Relaxed crystal structures

TlInS2 (I4/mcm), relaxed in HSE06:
{"group": "I4/mcm", "cell": {"a": 7.951, "c": 6.708}, "sites": [["Tl", "4a", 0, 0, 0.25], ["In", "4b", 0, 0.5, 0.25], ["S", "8h", 0.1638, 0.6638, 0]]}

TlAu3S2 (P-3m1), relaxed in r2SCAN:
{"group": "P-3m1", "cell": {"a": 6.046, "c": 4.941}, "sites": [["Tl", "1a", 0, 0, 0], ["Au", "3f", 0.5, 0, 0.5], ["S", "2d", "1/3", "2/3", 0.1845]]}

TlTaS3 (Cmc21), no spin, relaxed in r2SCAN:
{"group": "Cmc2_1", "cell": {"a": 6.881, "b": 13.129, "c": 6.135}, "sites": [["Tl", "4a", 0, 0.3483, 0.765], ["Ta", "4a", 0, 0.0414, -0.0021], ["S", "4a", 0, 0.1911, 0.1637], ["S", "8b", 0.2384, 0.9489, 0.2009]]}

CsTaS3 (Cmc21), no spin, relaxed in r2SCAN:
{"group": "Cmc2_1", "cell": {"a": 7.492, "b": 13.283, "c": 6.223}, "sites": [["Cs", "4a", 0, 0.3238, 0.765], ["Ta", "4a", 0, 0.0394, 0.1125], ["S", "4a", 0, 0.1913, 0.258], ["S", "8b", 0.2193, 0.9516, 0.317]]}
